Relaxed crystal structures

CsNaHfO3 (I4mm), relaxed in r2SCAN:
{"group": "I4mm", "cell": {"a": 4.105, "c": 11.78}, "sites": [["Cs", "2a", 0, 0, 0.6934], ["Na", "2a", 0, 0, 0.364], ["Hf", "2a", 0, 0, -0.0048], ["O", "2a", 0, 0, 0.1556], ["O", "4b", 0, 0.5, -0.0473]]}

CsYO2 (P63mc), relaxed in r2SCAN:
{"group": "P6_3mc", "cell": {"a": 3.525, "c": 13.81}, "sites": [["Cs", "2b", "1/3", "2/3", 0.745], ["Y", "2b", "1/3", "2/3", -0.001], ["O", "2a", 0, 0, 0.0829], ["O", "2b", "1/3", "2/3", 0.4193]]}

CsLaO2 (R3m), relaxed in r2SCAN:
{"group": "R3m", "cell": {"a": 3.755, "c": 20.896}, "sites": [["Cs", "3a", 0, 0, 0.17], ["La", "3a", 0, 0, 0.0005], ["O", "3a", 0, 0, 0.389], ["O", "3a", 0, 0, 0.6085]]}

CsKHfO3 (I4mm), relaxed in r2SCAN:
{"group": "I4mm", "cell": {"a": 4.138, "c": 13.297}, "sites": [["Cs", "2a", 0, 0, 0.705], ["K", "2a", 0, 0, 0.3858], ["Hf", "2a", 0, 0, 0.0365], ["O", "2a", 0, 0, 0.1786], ["O", "4b", 0, 0.5, 0.0025]]}

CsScO2 (R3m), relaxed in PBEsol:
{"group": "R3m", "cell": {"a": 3.3, "c": 20.036}, "sites": [["Cs", "3a", 0, 0, 0.169], ["Sc", "3a", 0, 0, -0.0001], ["O", "3a", 0, 0, 0.3846], ["O", "3a", 0, 0, 0.6131]]}

CsKSc2O4 (Pm), relaxed in r2SCAN:
{"group": "Pm", "cell": {"a": 5.626, "b": 3.279, "c": 6.794, "beta": 106.24}, "sites": [["Cs", "1a", 0.169, 0, 0.507], ["K", "1b", 0.6752, 0.5, 0.5252], ["Sc", "1a", 0.0034, 0, 0.0007], ["Sc", "1b", 0.5113, 0.5, 0.0112], ["O", "1a", 0.4056, 0, 0.1709], ["O", "1b", 0.8898, 0.5, 0.1642], ["O", "1a", 0.6233, 0, 0.8329], ["O", "1b", 0.1157, 0.5, 0.8435]]}

CsKLa2O4 (Pm), relaxed in PBEsol:
{"group": "Pm", "cell": {"a": 6.407, "b": 3.7, "c": 6.983, "beta": 107.97}, "sites": [["Cs", "1a", 0.169, 0, 0.505], ["K", "1b", 0.6736, 0.5, 0.5242], ["La", "1a", -0.0002, 0, -0.0028], ["La", "1b", 0.5049, 0.5, 0.0045], ["O", "1a", 0.4021, 0, 0.1767], ["O", "1b", 0.8878, 0.5, 0.1717], ["O", "1a", 0.6127, 0, 0.8118], ["O", "1b", 0.1022, 0.5, 0.8198]]}

CsKLa2O4 (C2/m), relaxed in PBEsol:
{"group": "C2/m", "cell": {"a": 13.192, "b": 3.718, "c": 6.45, "beta": 99.07}, "sites": [["Cs", "2a", 0, 0, 0], ["K", "2d", 0, 0.5, 0.5], ["La", "4i", 0.2501, 0, 0.7473], ["O", "4i", 0.1564, 0, 0.3954], ["O", "4i", 0.3364, 0, 0.1198]]}

CsKLa2O4 (Pm), relaxed in r2SCAN:
{"group": "Pm", "cell": {"a": 6.454, "b": 3.729, "c": 7.068, "beta": 107.97}, "sites": [["Cs", "1a", 0.169, 0, 0.505], ["K", "1b", 0.6734, 0.5, 0.5235], ["La", "1a", 0.0001, 0, -0.0041], ["La", "1b", 0.5063, 0.5, 0.0049], ["O", "1a", 0.4045, 0, 0.1769], ["O", "1b", 0.8883, 0.5, 0.1709], ["O", "1a", 0.6142, 0, 0.8108], ["O", "1b", 0.1027, 0.5, 0.82]]}
